Relaxed structures from a DFT study of a neutral As atom on Ge's site in H-covered Ge(001)-2×1

They can include metastable forms and reference structures, such as a clean host or a free molecule. Learned potentials proposed many of the starting structures, and made any amorphous part.

A slab (AsGe111H24), relaxed in r2SCAN+rVV10 with the first 32 atoms held:
136
Lattice="11.3144 0 0 0 11.3144 0 0 0 32.5" pbc="T T F"
H 3.415 0.586 6
H 9.072 0.586 6
H 5.071 2.242 6
H 10.728 2.242 6
H 0.586 3.415 6
H 6.244 3.415 6
H 2.242 5.071 6
H 7.899 5.071 6
H 3.415 6.244 6
H 9.072 6.244 6
H 5.071 7.899 6
H 10.728 7.899 6
H 0.586 9.072 6
H 6.244 9.072 6
H 2.242 10.728 6
H 7.899 10.728 6
Ge 4.243 1.414 7
Ge 9.9 1.414 7
Ge 1.414 4.243 7
Ge 7.072 4.243 7
Ge 4.243 7.072 7
Ge 9.9 7.072 7
Ge 1.414 9.9 7
Ge 7.072 9.9 7
Ge 0 0 8.414
Ge 5.657 0 8.414
Ge 2.829 2.829 8.414
Ge 8.486 2.829 8.414
Ge 0 5.657 8.414
Ge 5.657 5.657 8.414
Ge 2.829 8.486 8.414
Ge 8.486 8.486 8.414
Ge 1.415 1.414 9.818
Ge 7.072 1.413 9.825
Ge 4.242 4.243 9.825
Ge 9.901 4.242 9.818
Ge 1.414 7.071 9.825
Ge 7.071 7.073 9.818
Ge 4.243 9.9 9.818
Ge 9.9 9.9 9.825
Ge 2.828 -0.001 11.227
Ge 8.486 -0.001 11.241
Ge 0.002 2.829 11.228
Ge 5.656 2.827 11.237
Ge 2.828 5.657 11.24
Ge 8.486 5.658 11.224
Ge 0 8.486 11.239
Ge 5.657 8.488 11.228
Ge 4.238 1.409 12.643
Ge 9.908 1.417 12.644
Ge 1.411 4.238 12.647
Ge 7.076 4.248 12.639
Ge 4.245 7.079 12.645
Ge 9.894 7.066 12.643
Ge 1.419 9.904 12.646
Ge 7.066 9.896 12.647
Ge 0.008 0.007 14.062
Ge 2.824 2.817 14.063
Ge 8.493 2.838 14.053
Ge 5.666 5.664 14.053
Ge 11.305 5.653 14.061
Ge 2.835 8.494 14.062
Ge 8.481 8.477 14.061
Ge 5.645 11.309 14.063
Ge 7.086 1.411 15.448
Ge 4.239 4.258 15.448
Ge 1.412 7.073 15.449
Ge 9.901 9.898 15.449
Ge 1.416 1.411 15.501
Ge 9.905 4.228 15.496
Ge 7.057 7.077 15.496
Ge 4.24 9.902 15.501
Ge 5.628 2.8 16.845
Ge 0.005 2.826 16.929
Ge 2.818 5.656 16.858
Ge 8.516 5.687 16.909
Ge -0.001 8.485 16.856
Ge 5.655 8.491 16.929
Ge 2.827 11.313 16.929
Ge 8.484 11.305 16.858
Ge 4.259 1.431 18.329
Ge 9.875 1.383 18.294
As 7.044 4.216 18.312
Ge 1.437 4.267 18.311
Ge 4.211 7.047 18.295
Ge 9.936 7.108 18.329
Ge 1.386 9.872 18.308
Ge 7.095 9.924 18.311
Ge 5.689 0.025 19.73
Ge 2.853 2.861 19.73
Ge 0.045 5.695 19.731
Ge 2.791 8.446 19.731
Ge 8.523 8.531 19.731
Ge 11.273 11.277 19.731
Ge 8.472 2.765 19.763
Ge 5.593 5.644 19.763
Ge 1.409 1.409 21.04
Ge 9.9 4.262 21.045
Ge 7.089 7.073 21.045
Ge 4.236 9.896 21.04
Ge 1.416 7.072 21.25
Ge 9.9 9.903 21.249
Ge 7.046 1.409 21.253
Ge 4.236 4.219 21.253
Ge 11.303 2.82 22.407
Ge 8.482 5.655 22.428
Ge 5.647 8.476 22.407
Ge 2.823 11.311 22.415
Ge 8.482 0.002 22.705
Ge 5.652 2.824 22.724
Ge 2.829 5.654 22.705
Ge 11.312 8.485 22.708
Ge 4.146 1.319 23.992
Ge 9.982 1.501 23.984
Ge 1.319 4.149 23.974
Ge 7.155 4.328 23.997
Ge 9.813 6.986 23.992
Ge 4.329 7.155 23.984
Ge 6.976 9.806 23.974
Ge 1.497 9.985 23.985
Ge 0.529 0.533 25.244
Ge 2.28 2.289 25.244
Ge 10.779 5.118 25.246
Ge 7.945 7.952 25.246
Ge 3.36 9.016 25.244
Ge 5.116 10.768 25.245
Ge 9.024 3.364 25.25
Ge 6.191 6.197 25.25
H 0.141 0.152 26.682
H 2.662 2.681 26.681
H 8.645 2.977 26.689
H 11.17 5.499 26.683
H 5.804 5.817 26.689
H 8.326 8.343 26.683
H 2.978 8.628 26.681
H 5.508 11.149 26.682

A slab (AsGe111H24), relaxed in r2SCAN+rVV10 with the first 32 atoms held:
136
Lattice="11.3144 0 0 0 11.3144 0 0 0 32.5" pbc="T T F"
H 3.415 0.586 6
H 9.072 0.586 6
H 5.071 2.242 6
H 10.728 2.242 6
H 0.586 3.415 6
H 6.244 3.415 6
H 2.242 5.071 6
H 7.899 5.071 6
H 3.415 6.244 6
H 9.072 6.244 6
H 5.071 7.899 6
H 10.728 7.899 6
H 0.586 9.072 6
H 6.244 9.072 6
H 2.242 10.728 6
H 7.899 10.728 6
Ge 4.243 1.414 7
Ge 9.9 1.414 7
Ge 1.414 4.243 7
Ge 7.072 4.243 7
Ge 4.243 7.072 7
Ge 9.9 7.072 7
Ge 1.414 9.9 7
Ge 7.072 9.9 7
Ge 0 0 8.414
Ge 5.657 0 8.414
Ge 2.829 2.829 8.414
Ge 8.486 2.829 8.414
Ge 0 5.657 8.414
Ge 5.657 5.657 8.414
Ge 2.829 8.486 8.414
Ge 8.486 8.486 8.414
Ge 1.414 1.414 9.819
Ge 7.074 1.415 9.825
Ge 4.243 4.243 9.82
Ge 9.898 4.241 9.819
Ge 1.415 7.074 9.825
Ge 7.072 7.071 9.813
Ge 4.241 9.898 9.82
Ge 9.901 9.9 9.826
Ge 8.488 0.003 11.242
Ge 5.639 2.82 11.237
Ge 11.312 2.827 11.229
Ge 2.82 5.639 11.237
Ge 8.493 5.676 11.227
Ge 0.003 8.488 11.242
Ge 5.676 8.492 11.227
Ge 2.828 11.311 11.229
Ge 9.904 1.422 12.648
Ge 7.099 4.222 12.618
Ge 4.222 7.099 12.618
Ge 1.422 9.903 12.649
Ge 4.236 1.399 12.653
Ge 1.4 4.236 12.653
Ge 9.905 7.07 12.655
Ge 7.07 9.904 12.654
Ge 0.01 0.01 14.071
Ge 2.811 2.81 14.055
Ge 8.499 2.836 14.085
Ge 11.307 5.65 14.073
As 5.666 5.665 14.065
Ge 2.836 8.498 14.086
Ge 8.492 8.492 14.058
Ge 5.65 11.306 14.072
Ge 1.415 1.414 15.514
Ge 7.074 1.409 15.462
Ge 4.212 4.211 15.474
Ge 9.908 4.245 15.517
Ge 1.409 7.073 15.462
Ge 7.109 7.109 15.534
Ge 4.246 9.907 15.517
Ge 9.906 9.905 15.461
Ge 2.829 0.004 16.943
Ge 8.492 0.001 16.868
Ge 0.005 2.828 16.943
Ge 5.673 2.828 16.871
Ge 2.829 5.672 16.871
Ge 0.001 8.492 16.868
Ge 8.494 5.648 16.951
Ge 5.649 8.494 16.951
Ge 4.269 1.446 18.316
Ge 9.877 1.39 18.319
Ge 7.046 4.221 18.328
Ge 1.446 4.268 18.316
Ge 4.222 7.045 18.328
Ge 9.931 7.104 18.318
Ge 1.391 9.877 18.319
Ge 7.105 9.93 18.318
Ge 5.698 0.042 19.734
Ge 8.455 2.793 19.736
Ge 2.87 2.869 19.736
Ge 5.623 5.623 19.744
Ge 0.043 5.697 19.734
Ge 2.794 8.454 19.737
Ge 8.525 8.525 19.736
Ge 11.281 11.281 19.735
Ge 1.418 1.417 21.041
Ge 9.905 4.246 21.039
Ge 7.076 7.076 21.044
Ge 4.247 9.905 21.039
Ge 7.074 1.419 21.252
Ge 4.244 4.244 21.257
Ge 1.419 7.074 21.252
Ge 9.904 9.903 21.252
Ge 2.833 0.003 22.412
Ge 0.004 2.832 22.411
Ge 8.491 5.66 22.413
Ge 5.66 8.491 22.412
Ge 8.489 0.005 22.709
Ge 5.662 2.831 22.713
Ge 2.832 5.662 22.713
Ge 0.005 8.489 22.708
Ge 4.158 1.329 23.984
Ge 9.993 1.506 23.982
Ge 1.33 4.157 23.983
Ge 7.164 4.336 23.985
Ge 9.817 6.988 23.982
Ge 4.337 7.163 23.985
Ge 6.988 9.817 23.982
Ge 1.506 9.992 23.982
Ge 0.539 0.539 25.244
Ge 2.296 2.295 25.244
Ge 9.026 3.368 25.243
Ge 10.783 5.125 25.243
Ge 6.201 6.2 25.247
Ge 7.957 7.956 25.243
Ge 3.368 9.025 25.243
Ge 5.126 10.782 25.244
H 0.155 0.155 26.682
H 2.68 2.679 26.683
H 8.644 2.983 26.682
H 11.168 5.509 26.682
H 5.817 5.816 26.685
H 8.342 8.341 26.681
H 2.983 8.643 26.682
H 5.51 11.166 26.682

A slab (AsGe111H23), relaxed in r2SCAN+rVV10 with the first 32 atoms held:
135
Lattice="11.3144 0 0 0 11.3144 0 0 0 32.5" pbc="T T F"
H 3.415 0.586 6
H 9.072 0.586 6
H 5.071 2.242 6
H 10.728 2.242 6
H 0.586 3.415 6
H 6.244 3.415 6
H 2.242 5.071 6
H 7.899 5.071 6
H 3.415 6.244 6
H 9.072 6.244 6
H 5.071 7.899 6
H 10.728 7.899 6
H 0.586 9.072 6
H 6.244 9.072 6
H 2.242 10.728 6
H 7.899 10.728 6
Ge 4.243 1.414 7
Ge 9.9 1.414 7
Ge 1.414 4.243 7
Ge 7.072 4.243 7
Ge 4.243 7.072 7
Ge 9.9 7.072 7
Ge 1.414 9.9 7
Ge 7.072 9.9 7
Ge 0 0 8.414
Ge 5.657 0 8.414
Ge 2.829 2.829 8.414
Ge 8.486 2.829 8.414
Ge 0 5.657 8.414
Ge 5.657 5.657 8.414
Ge 2.829 8.486 8.414
Ge 8.486 8.486 8.414
Ge 1.414 1.414 9.817
Ge 7.071 1.414 9.825
Ge 4.243 4.243 9.824
Ge 9.9 4.243 9.817
Ge 1.415 7.071 9.825
Ge 7.072 7.071 9.817
Ge 4.243 9.9 9.817
Ge 9.9 9.9 9.825
Ge 2.828 0 11.225
Ge 8.486 0 11.239
Ge 0 2.828 11.225
Ge 5.657 2.829 11.239
Ge 2.829 5.657 11.239
Ge 8.486 5.657 11.224
Ge 0 8.486 11.239
Ge 5.657 8.486 11.224
Ge 4.237 1.408 12.644
Ge 9.906 1.42 12.644
Ge 1.408 4.236 12.644
Ge 7.077 4.25 12.644
Ge 4.25 7.077 12.644
Ge 9.894 7.065 12.644
Ge 1.42 9.906 12.644
Ge 7.065 9.894 12.644
Ge 0.008 0.008 14.056
Ge 2.82 2.82 14.057
Ge 8.493 2.837 14.055
Ge 11.306 5.648 14.056
Ge 5.667 5.667 14.058
Ge 2.837 8.493 14.055
Ge 8.476 8.477 14.056
Ge 5.648 11.306 14.055
Ge 7.07 1.415 15.442
Ge 4.243 4.243 15.443
Ge 1.415 7.07 15.442
Ge 9.9 9.899 15.442
Ge 1.414 1.414 15.496
Ge 9.899 4.242 15.493
Ge 7.073 7.072 15.499
Ge 4.242 9.899 15.493
Ge 8.485 0.001 16.842
Ge 5.657 2.828 16.845
Ge 2.829 5.657 16.846
Ge 0.001 8.485 16.842
Ge 11.312 2.829 16.918
Ge 8.488 5.655 16.921
Ge 5.655 8.488 16.921
Ge 2.829 11.312 16.918
Ge 4.269 1.441 18.294
Ge 9.871 1.385 18.294
Ge 7.044 4.213 18.296
Ge 1.442 4.269 18.294
Ge 4.213 7.044 18.296
Ge 9.935 7.096 18.295
Ge 1.385 9.871 18.294
Ge 7.096 9.935 18.294
Ge 5.693 0.045 19.714
Ge 8.449 2.788 19.71
Ge 2.859 2.859 19.706
Ge 5.618 5.619 19.706
Ge 0.045 5.693 19.715
Ge 2.788 8.449 19.71
Ge 8.527 8.527 19.694
Ge 11.279 11.279 19.708
Ge 1.411 1.411 21.02
Ge 9.906 4.235 21.01
Ge 7.077 7.077 20.992
Ge 4.235 9.906 21.01
Ge 7.071 1.422 21.242
Ge 4.236 4.236 21.219
Ge 1.421 7.071 21.242
Ge 9.899 9.899 21.221
Ge 11.312 2.825 22.39
Ge 8.492 5.669 22.357
Ge 5.669 8.492 22.356
Ge 2.825 11.312 22.39
Ge 5.647 2.843 22.692
Ge 2.843 5.647 22.692
Ge 11.307 8.488 22.684
Ge 8.488 11.307 22.684
Ge 7.131 4.404 23.933
Ge 9.802 6.974 23.947
Ge 4.404 7.131 23.933
Ge 6.974 9.802 23.947
Ge 4.153 1.326 23.962
Ge 9.973 1.506 23.961
Ge 1.327 4.152 23.962
Ge 1.506 9.973 23.961
Ge 0.527 0.527 25.219
Ge 2.289 2.288 25.221
Ge 8.981 3.384 25.2
Ge 10.77 5.118 25.209
Ge 7.883 7.884 25.174
Ge 3.384 8.982 25.2
Ge 5.119 10.77 25.209
As 6.11 6.11 25.418
H 8.602 3.004 26.642
H 11.147 5.512 26.647
H 8.238 8.239 26.631
H 3.004 8.602 26.642
H 5.514 11.146 26.648
H 0.146 0.146 26.66
H 2.671 2.67 26.661
